Relaxed crystal structures

PbFe2O4 (I-4), relaxed in r2SCAN+U:
{"group": "I-4", "cell": {"a": 5.313, "c": 8.162}, "sites": [["Pb", "2a", 0, 0, 0], ["Fe", "2b", 0, 0, 0.5], ["Fe", "2c", 0, 0.5, 0.25], ["O", "8g", 0.1553, 0.2529, 0.376]]}

Ca5Fe3O8 (F222), relaxed in r2SCAN+U:
{"group": "F222", "cell": {"a": 6.632, "b": 13.361, "c": 8.969}, "sites": [["Fe", "4a", 0, 0, 0], ["Fe", "8i", 0.25, 0.1276, 0.25], ["Ca", "4b", 0, 0, 0.5], ["Ca", "8f", 0, 0.246, 0], ["Ca", "8i", 0.25, 0.6205, 0.25], ["O", "8g", 0, 0, 0.2312], ["O", "8j", -0.0016, 0.25, 0.25], ["O", "16k", 0.2518, 0.1231, 0.0176]]}

Ca3Fe2O5 (C2), relaxed in r2SCAN+U:
{"group": "C2", "cell": {"a": 5.544, "b": 16.749, "c": 5.555, "beta": 107.13}, "sites": [["Fe", "2a", 0, 0, 0], ["Fe", "2a", 0, 0.197, 0], ["Fe", "2a", 0, 0.3961, 0], ["Fe", "2b", 0, 0.0991, 0.5], ["Ca", "2a", 0, 0.5956, 0], ["Ca", "2a", 0, 0.8009, 0], ["Ca", "2b", 0, 0.2954, 0.5], ["Ca", "2b", 0, 0.4982, 0.5], ["Ca", "2b", 0, 0.6973, 0.5], ["Ca", "2b", 0, 0.902, 0.5], ["O", "4c", 0.2311, -0.0012, 0.7663], ["O", "4c", 0.2348, 0.1961, 0.7669], ["O", "4c", 0.2304, 0.3999, 0.7658], ["O", "4c", 0.2688, 0.5981, 0.7338], ["O", "4c", 0.248, 0.7985, 0.748]]}

Ca3Fe2O5 (P1), relaxed in r2SCAN+U:
{"group": "P1", "cell": {"a": 5.702, "b": 5.716, "c": 8.934, "alpha": 67.03, "beta": 113, "gamma": 98.84}, "sites": [["Fe", "1a", 0, 0, 0], ["Fe", "1a", 0.3995, 0.7999, 0.4047], ["Fe", "1a", 0.603, 0.2087, 0.6022], ["Fe", "1a", 0.1952, 0.3983, 0.7001], ["Ca", "1a", 0.0001, -0.0034, 0.5073], ["Ca", "1a", 0.4022, 0.8078, 0.896], ["Ca", "1a", 0.5906, 0.1961, 0.0976], ["Ca", "1a", 0.2027, 0.4003, 0.2057], ["Ca", "1a", 0.8092, 0.6021, 0.308], ["Ca", "1a", 0.7905, 0.5956, 0.797], ["O", "1a", -0.0018, 0.0061, 0.2322], ["O", "1a", 0.0019, 0.0062, 0.7686], ["O", "1a", 0.3921, 0.7992, 0.6323], ["O", "1a", 0.3962, 0.8008, 0.1685], ["O", "1a", 0.6, 0.1945, 0.8366], ["O", "1a", 0.6002, 0.1972, 0.3688], ["O", "1a", 0.2027, 0.4028, 0.9347], ["O", "1a", 0.2079, 0.3975, 0.4715], ["O", "1a", 0.7963, 0.5947, 0.0536], ["O", "1a", 0.7984, 0.5963, 0.5524]]}

LuFeO3 (Fddd), relaxed in r2SCAN+U:
{"group": "Fddd", "origin": 1, "cell": {"a": 6.616, "b": 8.723, "c": 17.728}, "sites": [["Fe", "16g", 0, 0, 0.4114], ["Lu", "16g", 0, 0, 0.2339], ["O", "16e", 0.2981, 0, 0], ["O", "32h", 0.28, 0.9846, 0.1681]]}
